Relaxed point defects in MgZn2O3 (Immm)

Each is one defect in a periodic cell, named by the atoms that it adds and removes. Nearby atoms may have rearranged, and its site needn't be the most stable one. Unless it was free, the lattice is the bulk crystal's, which may come from another functional.

O in place of one Zn atom (Mg16O49Zn31, charge -4), loosely relaxed in r2SCAN:
96
Lattice="6.0143 0 -8.4917 6.0143 0 8.4917 6.0143 -9.0045 0" pbc="T T T"
Zn 10.581 -7.485 -6.428
O 9.029 -5.976 -6.38
Mg 7.544 -4.512 -6.393
O 6.011 -0.077 -6.369
O 8.983 -3.007 -6.339
Zn 7.516 -1.5 -6.325
O 12.004 -6.27 -5.872
Zn 9.078 -6.035 -4.278
O 7.529 -4.507 -4.278
Zn 9.061 -3.041 -4.301
Mg 12.027 -8.989 -4.226
O 13.599 -7.632 -4.156
O 10.518 -4.51 -4.193
Zn 6.019 -3.019 -4.244
O 4.528 -1.474 -4.227
O 7.495 -1.464 -4.23
Mg 9.036 -0.015 -4.238
O 10.454 -7.641 -4.142
Zn 12.023 -6.022 -4.05
O 6.013 -5.972 -2.3
O 9.085 -2.957 -2.281
O 9.042 -6 -2.18
Zn 10.541 -1.483 -2.186
Zn 10.484 -7.54 -2.1
Zn 13.565 -7.542 -2.113
Zn 7.455 -7.42 -2.056
O 12.032 -5.97 -2.096
Mg 7.534 -4.54 -2.139
Mg 10.496 -4.489 -2.079
O 6.014 -3.064 -2.13
O 12.033 -3.023 -2.141
Zn 4.492 -1.553 -2.1
Zn 7.537 -1.551 -2.105
O 2.978 -0.034 -2.11
O 6.014 -0.031 -2.097
O 9.047 -0.022 -2.111
O 4.021 -4.311 -0.19
O 8.061 -4.277 -0.248
Zn 6.057 -3.365 -0.075
Mg 6.012 -8.925 0.003
O 7.616 -7.656 -0.007
O 16.43 -7.645 -0.004
O 10.535 -7.541 -0.005
O 13.523 -7.541 -0.004
Zn 8.871 -6.023 -0.028
Zn 12.022 -6.027 0.014
Zn 15.136 -6.022 -0.031
O 10.654 -4.516 0.013
O 13.428 -4.53 0.009
Zn 12.043 -3.015 0.014
Zn 2.88 -2.865 0
Zn 9.175 -2.844 -0.001
O 1.474 -1.469 -0.003
O 10.561 -1.456 0.001
O 4.502 -1.424 -0.005
O 7.521 -1.425 -0.003
Mg 3.026 -0.009 0.001
Mg 6.013 -0.038 0.001
Mg 8.998 -0.011 -0.001
O 6.076 -5.118 0.612
Mg 4.674 -4.67 1.863
Mg 7.409 -4.621 1.92
O 12.034 -8.979 2.101
Zn 7.438 -7.464 2.054
Zn 10.499 -7.513 2.119
Zn 13.552 -7.508 2.128
O 9.014 -5.975 2.108
Mg 10.507 -4.514 2.097
O 12.027 -3.05 2.148
Zn 4.53 -1.568 2.081
Zn 7.505 -1.557 2.088
O 3 -0.009 2.125
O 9.033 -0.008 2.127
O 12.03 -5.982 2.152
O 6.018 -2.968 2.21
O 9.045 -3.024 2.159
Zn 10.527 -1.512 2.175
Mg 12.027 -8.988 4.217
O 10.514 -7.557 4.221
O 13.542 -7.564 4.225
Zn 8.974 -6.036 4.213
Zn 12.03 -6.019 4.21
O 10.515 -4.506 4.217
Zn 6.004 -3.049 4.224
Zn 8.988 -3.038 4.211
O 4.529 -1.423 4.208
O 7.5 -1.43 4.216
O 7.525 -4.507 4.271
Mg 9.006 -0.02 4.261
O 8.965 -2.978 6.24
O 9.001 -5.995 6.313
Zn 7.502 -1.489 6.315
O 12.026 -8.994 6.366
Zn 10.582 -7.42 6.438
Mg 7.541 -4.494 6.401
Mg 10.518 -4.543 6.38
